Relaxed structures from a DFT study of the reaction AsH2* + H* → AsH* + H2(g) (elimination from an adsorbed fragment; the group's H leaves with the other site's H) at neighbouring atoms of two dimers in one row (Si-AsH2 and Si-H) on otherwise H-covered Si(001)-2×1

They can include metastable forms and reference structures, such as a clean host or a free molecule. Learned potentials proposed many of the starting structures, and made any amorphous part.

A slab (AsH49Si112), relaxed in r2SCAN+rVV10 with the first 64 atoms held:
162
Lattice="15.3748 0 0 0 15.3748 0 0 0 25" pbc="T T F"
H 1.922 0.789 6
H 5.766 0.789 6
H 9.609 0.789 6
H 13.453 0.789 6
H 1.922 3.055 6
H 5.766 3.055 6
H 9.609 3.055 6
H 13.453 3.055 6
H 1.922 4.633 6
H 5.766 4.633 6
H 9.609 4.633 6
H 13.453 4.633 6
H 1.922 6.899 6
H 5.766 6.899 6
H 9.609 6.899 6
H 13.453 6.899 6
H 1.922 8.476 6
H 5.766 8.476 6
H 9.609 8.476 6
H 13.453 8.476 6
H 1.922 10.742 6
H 5.766 10.742 6
H 9.609 10.742 6
H 13.453 10.742 6
H 1.922 12.32 6
H 5.766 12.32 6
H 9.609 12.32 6
H 13.453 12.32 6
H 1.922 14.586 6
H 5.766 14.586 6
H 9.609 14.586 6
H 13.453 14.586 6
Si 1.922 1.922 6.968
Si 5.766 1.922 6.968
Si 9.609 1.922 6.968
Si 13.453 1.922 6.968
Si 1.922 5.766 6.968
Si 5.766 5.766 6.968
Si 9.609 5.766 6.968
Si 13.453 5.766 6.968
Si 1.922 9.609 6.968
Si 5.766 9.609 6.968
Si 9.609 9.609 6.968
Si 13.453 9.609 6.968
Si 1.922 13.453 6.968
Si 5.766 13.453 6.968
Si 9.609 13.453 6.968
Si 13.453 13.453 6.968
Si 0 1.922 8.327
Si 3.844 1.922 8.327
Si 7.687 1.922 8.327
Si 11.531 1.922 8.327
Si 0 5.766 8.327
Si 3.844 5.766 8.327
Si 7.687 5.766 8.327
Si 11.531 5.766 8.327
Si 0 9.609 8.327
Si 3.844 9.609 8.327
Si 7.687 9.609 8.327
Si 11.531 9.609 8.327
Si 0 13.453 8.327
Si 3.844 13.453 8.327
Si 7.687 13.453 8.327
Si 11.531 13.453 8.327
Si 3.876 0 9.684
Si 7.655 0 9.684
Si 11.564 0 9.684
Si 15.341 0 9.684
Si 3.876 3.844 9.684
Si 7.654 3.844 9.684
Si 11.564 3.843 9.684
Si 15.342 3.844 9.684
Si 3.876 7.687 9.684
Si 7.654 7.687 9.684
Si 11.565 7.687 9.684
Si 15.342 7.687 9.684
Si 3.876 11.531 9.684
Si 7.655 11.531 9.684
Si 11.565 11.532 9.683
Si 15.342 11.531 9.684
Si 1.922 0 10.958
Si 9.609 0 10.959
Si 1.922 3.844 10.959
Si 9.61 3.843 10.957
Si 1.922 7.687 10.959
Si 9.61 7.687 10.957
Si 1.922 11.531 10.959
Si 9.61 11.532 10.957
Si 5.765 0 11.126
Si 13.453 0 11.127
Si 5.765 3.843 11.125
Si 13.453 3.843 11.126
Si 5.765 7.687 11.125
Si 13.453 7.687 11.126
Si 5.765 11.531 11.125
Si 13.453 11.531 11.126
Si 1.922 1.922 12.274
Si 9.609 1.922 12.274
Si 1.922 5.766 12.275
Si 9.611 5.766 12.273
Si 1.923 9.609 12.275
Si 9.612 9.609 12.272
Si 1.922 13.453 12.274
Si 9.609 13.452 12.274
Si 5.765 1.922 12.527
Si 13.452 1.922 12.528
Si 5.763 5.766 12.526
Si 13.454 5.765 12.527
Si 5.763 9.609 12.526
Si 13.454 9.61 12.527
Si 5.765 13.452 12.527
Si 13.452 13.452 12.528
Si 0.109 1.922 13.768
Si 3.734 1.922 13.768
Si 7.795 1.923 13.767
Si 11.421 1.922 13.769
Si 0.109 5.765 13.768
Si 3.734 5.766 13.77
Si 7.795 5.769 13.76
Si 11.423 5.765 13.768
Si 0.11 9.609 13.767
Si 3.735 9.608 13.771
Si 7.797 9.606 13.759
Si 11.423 9.609 13.768
Si 0.109 13.452 13.768
Si 3.734 13.452 13.768
Si 7.796 13.452 13.767
Si 11.421 13.452 13.769
Si 0.718 0 14.987
Si 3.126 0 14.987
Si 8.403 0 14.987
Si 10.812 0 14.988
Si 0.718 3.844 14.988
Si 3.126 3.844 14.988
Si 8.402 3.847 14.984
Si 10.81 3.845 14.987
Si 0.717 7.687 14.987
Si 3.125 7.687 14.992
Si 8.401 7.689 14.987
Si 10.809 7.687 14.984
Si 0.718 11.53 14.987
Si 3.127 11.531 14.988
Si 8.402 11.527 14.984
Si 10.811 11.529 14.987
H 0.182 -0.001 16.38
H 3.662 0.001 16.38
H 7.868 0 16.381
H 11.347 0 16.382
H 0.182 3.843 16.382
H 3.661 3.843 16.382
H 7.865 3.844 16.378
H 11.344 3.846 16.382
H 0.179 7.686 16.38
H 3.654 7.687 16.387
H 11.331 7.687 16.383
H 0.182 11.53 16.381
H 3.662 11.532 16.382
H 7.865 11.525 16.378
H 11.345 11.528 16.382
As 7.37 7.699 17.134
H 8.209 6.53 17.621
H 8.361 8.709 17.689

A slab (AsH47Si112, net moment 2 μB), relaxed in r2SCAN+rVV10 with the first 64 atoms held:
160
Lattice="15.3748 0 0 0 15.3748 0 0 0 25" pbc="T T F"
H 1.922 0.789 6
H 5.766 0.789 6
H 9.609 0.789 6
H 13.453 0.789 6
H 1.922 3.055 6
H 5.766 3.055 6
H 9.609 3.055 6
H 13.453 3.055 6
H 1.922 4.633 6
H 5.766 4.633 6
H 9.609 4.633 6
H 13.453 4.633 6
H 1.922 6.899 6
H 5.766 6.899 6
H 9.609 6.899 6
H 13.453 6.899 6
H 1.922 8.476 6
H 5.766 8.476 6
H 9.609 8.476 6
H 13.453 8.476 6
H 1.922 10.742 6
H 5.766 10.742 6
H 9.609 10.742 6
H 13.453 10.742 6
H 1.922 12.32 6
H 5.766 12.32 6
H 9.609 12.32 6
H 13.453 12.32 6
H 1.922 14.586 6
H 5.766 14.586 6
H 9.609 14.586 6
H 13.453 14.586 6
Si 1.922 1.922 6.968
Si 5.766 1.922 6.968
Si 9.609 1.922 6.968
Si 13.453 1.922 6.968
Si 1.922 5.766 6.968
Si 5.766 5.766 6.968
Si 9.609 5.766 6.968
Si 13.453 5.766 6.968
Si 1.922 9.609 6.968
Si 5.766 9.609 6.968
Si 9.609 9.609 6.968
Si 13.453 9.609 6.968
Si 1.922 13.453 6.968
Si 5.766 13.453 6.968
Si 9.609 13.453 6.968
Si 13.453 13.453 6.968
Si 0 1.922 8.327
Si 3.844 1.922 8.327
Si 7.687 1.922 8.327
Si 11.531 1.922 8.327
Si 0 5.766 8.327
Si 3.844 5.766 8.327
Si 7.687 5.766 8.327
Si 11.531 5.766 8.327
Si 0 9.609 8.327
Si 3.844 9.609 8.327
Si 7.687 9.609 8.327
Si 11.531 9.609 8.327
Si 0 13.453 8.327
Si 3.844 13.453 8.327
Si 7.687 13.453 8.327
Si 11.531 13.453 8.327
Si 3.876 0 9.684
Si 7.655 0 9.685
Si 11.565 0 9.684
Si 15.342 0 9.684
Si 3.876 3.844 9.684
Si 7.654 3.844 9.684
Si 11.565 3.843 9.683
Si 15.342 3.844 9.684
Si 3.875 7.687 9.683
Si 7.655 7.688 9.684
Si 11.566 7.687 9.683
Si 15.343 7.687 9.684
Si 3.875 11.531 9.684
Si 7.654 11.531 9.685
Si 11.561 11.531 9.686
Si 15.341 11.531 9.684
Si 1.922 0 10.958
Si 9.61 0.001 10.959
Si 1.922 3.844 10.959
Si 9.611 3.842 10.955
Si 1.922 7.687 10.959
Si 9.611 7.686 10.957
Si 1.921 11.531 10.959
Si 9.606 11.532 10.962
Si 5.765 0.001 11.125
Si 13.454 0.001 11.125
Si 5.765 3.844 11.126
Si 13.453 3.843 11.125
Si 5.764 7.686 11.124
Si 13.454 7.687 11.125
Si 5.764 11.531 11.126
Si 13.452 11.532 11.126
Si 1.922 1.922 12.274
Si 9.609 1.923 12.273
Si 1.922 5.766 12.275
Si 9.614 5.764 12.269
Si 1.921 9.609 12.275
Si 9.615 9.609 12.277
Si 1.921 13.453 12.274
Si 9.61 13.452 12.279
Si 5.765 1.922 12.528
Si 13.452 1.922 12.528
Si 5.762 5.767 12.527
Si 13.452 5.764 12.526
Si 5.757 9.607 12.525
Si 13.454 9.609 12.525
Si 5.761 13.453 12.526
Si 13.453 13.455 12.527
Si 0.109 1.922 13.767
Si 3.734 1.922 13.768
Si 7.797 1.925 13.766
Si 11.42 1.923 13.768
Si 0.108 5.764 13.766
Si 3.733 5.766 13.772
Si 7.798 5.763 13.754
Si 11.423 5.764 13.767
Si 0.107 9.61 13.765
Si 3.731 9.609 13.772
Si 7.787 9.604 13.759
Si 11.428 9.607 13.77
Si 0.108 13.453 13.768
Si 3.732 13.453 13.768
Si 7.787 13.459 13.769
Si 11.424 13.456 13.77
Si 8.42 11.528 14.937
Si 0.717 0 14.987
Si 3.125 0.001 14.988
Si 8.403 0.004 14.988
Si 10.811 0.002 14.989
Si 0.717 3.844 14.987
Si 3.125 3.843 14.989
Si 8.402 3.847 14.985
Si 10.811 3.845 14.988
Si 0.709 7.687 14.984
Si 3.116 7.687 14.989
Si 8.405 7.682 14.993
Si 10.811 7.686 14.984
Si 0.716 11.531 14.987
Si 3.125 11.532 14.989
Si 10.817 11.53 14.985
H 0.181 0 16.381
H 3.661 0.001 16.382
H 7.868 0.005 16.382
H 11.346 0.004 16.383
H 0.18 3.844 16.381
H 3.661 3.843 16.383
H 11.346 3.846 16.381
H 7.863 3.851 16.377
H 0.175 7.687 16.378
H 3.636 7.688 16.388
H 11.339 7.684 16.381
H 0.18 11.53 16.38
H 3.659 11.532 16.383
H 11.348 11.53 16.38
H 6.13 7.621 16.635
As 7.554 7.686 17.184

A slab (AsH47Si112), relaxed in r2SCAN+rVV10 with the first 64 atoms held:
160
Lattice="15.3748 0 0 0 15.3748 0 0 0 25" pbc="T T F"
H 1.922 0.789 6
H 5.766 0.789 6
H 9.609 0.789 6
H 13.453 0.789 6
H 1.922 3.055 6
H 5.766 3.055 6
H 9.609 3.055 6
H 13.453 3.055 6
H 1.922 4.633 6
H 5.766 4.633 6
H 9.609 4.633 6
H 13.453 4.633 6
H 1.922 6.899 6
H 5.766 6.899 6
H 9.609 6.899 6
H 13.453 6.899 6
H 1.922 8.476 6
H 5.766 8.476 6
H 9.609 8.476 6
H 13.453 8.476 6
H 1.922 10.742 6
H 5.766 10.742 6
H 9.609 10.742 6
H 13.453 10.742 6
H 1.922 12.32 6
H 5.766 12.32 6
H 9.609 12.32 6
H 13.453 12.32 6
H 1.922 14.586 6
H 5.766 14.586 6
H 9.609 14.586 6
H 13.453 14.586 6
Si 1.922 1.922 6.968
Si 5.766 1.922 6.968
Si 9.609 1.922 6.968
Si 13.453 1.922 6.968
Si 1.922 5.766 6.968
Si 5.766 5.766 6.968
Si 9.609 5.766 6.968
Si 13.453 5.766 6.968
Si 1.922 9.609 6.968
Si 5.766 9.609 6.968
Si 9.609 9.609 6.968
Si 13.453 9.609 6.968
Si 1.922 13.453 6.968
Si 5.766 13.453 6.968
Si 9.609 13.453 6.968
Si 13.453 13.453 6.968
Si 0 1.922 8.327
Si 3.844 1.922 8.327
Si 7.687 1.922 8.327
Si 11.531 1.922 8.327
Si 0 5.766 8.327
Si 3.844 5.766 8.327
Si 7.687 5.766 8.327
Si 11.531 5.766 8.327
Si 0 9.609 8.327
Si 3.844 9.609 8.327
Si 7.687 9.609 8.327
Si 11.531 9.609 8.327
Si 0 13.453 8.327
Si 3.844 13.453 8.327
Si 7.687 13.453 8.327
Si 11.531 13.453 8.327
Si 15.333 -0.001 9.688
Si 3.879 3.847 9.693
Si 7.651 3.846 9.694
Si 15.333 3.845 9.688
Si 11.541 3.852 9.705
Si 3.871 7.679 9.674
Si 7.656 7.683 9.675
Si 11.59 7.671 9.664
Si 15.35 7.685 9.681
Si 3.871 11.539 9.674
Si 7.656 11.536 9.675
Si 11.59 11.547 9.664
Si 15.35 11.534 9.681
Si 3.879 15.371 9.694
Si 7.652 15.372 9.694
Si 11.541 15.367 9.705
Si 9.634 7.64 10.908
Si 9.635 11.578 10.908
Si 1.916 0.001 10.959
Si 1.916 3.843 10.959
Si 9.583 3.866 11.007
Si 1.927 7.686 10.959
Si 1.927 11.532 10.959
Si 9.583 15.353 11.007
Si 13.44 3.846 11.136
Si 5.771 3.852 11.147
Si 5.756 7.665 11.102
Si 13.466 7.679 11.12
Si 13.466 11.539 11.12
Si 5.757 11.554 11.102
Si 5.771 15.367 11.148
Si 13.44 15.373 11.136
Si 9.736 9.609 12.091
Si 1.914 1.922 12.276
Si 9.591 1.922 12.297
Si 1.913 5.765 12.275
Si 9.564 5.804 12.348
Si 1.948 9.609 12.274
Si 9.564 13.414 12.348
Si 1.913 13.454 12.275
Si 5.743 9.609 12.438
Si 5.763 1.922 12.54
Si 13.438 1.922 12.538
Si 13.439 5.77 12.541
Si 13.494 9.609 12.5
Si 13.439 13.448 12.541
Si 5.773 5.78 12.563
Si 5.773 13.438 12.562
Si 7.874 9.609 13.411
Si 11.454 9.609 13.692
Si 0.1 1.922 13.771
Si 3.726 1.922 13.771
Si 7.784 1.922 13.796
Si 11.406 1.922 13.787
Si 0.103 5.769 13.773
Si 3.725 5.765 13.767
Si 11.408 5.782 13.801
Si 0.132 9.609 13.759
Si 3.763 9.609 13.771
Si 0.103 13.45 13.773
Si 11.408 13.436 13.801
Si 3.725 13.453 13.767
Si 7.757 5.856 13.909
Si 7.757 13.362 13.909
Si 0.711 -0.001 14.99
Si 3.119 -0.001 14.99
Si 0.711 3.844 14.99
Si 3.119 3.845 14.99
Si 8.387 3.858 15.028
Si 10.799 3.85 15.008
Si 0.727 7.691 14.987
Si 3.136 7.689 14.988
Si 10.807 7.746 14.964
Si 8.413 7.945 14.952
Si 8.413 11.274 14.951
Si 0.727 11.527 14.987
Si 3.136 11.53 14.988
Si 10.807 11.472 14.964
Si 8.387 15.36 15.028
Si 10.799 15.369 15.008
H 0.176 -0.001 16.384
H 3.655 -0.001 16.384
H 7.884 0.04 16.433
H 11.337 0.001 16.401
H 0.175 3.845 16.384
H 3.655 3.846 16.384
H 7.884 3.803 16.433
H 11.338 3.844 16.401
H 0.191 7.703 16.38
H 3.672 7.686 16.381
H 11.335 7.81 16.359
H 11.335 11.409 16.359
H 0.191 11.515 16.38
H 3.672 11.534 16.381
As 7.567 9.61 16.594
H 8.75 9.61 17.554
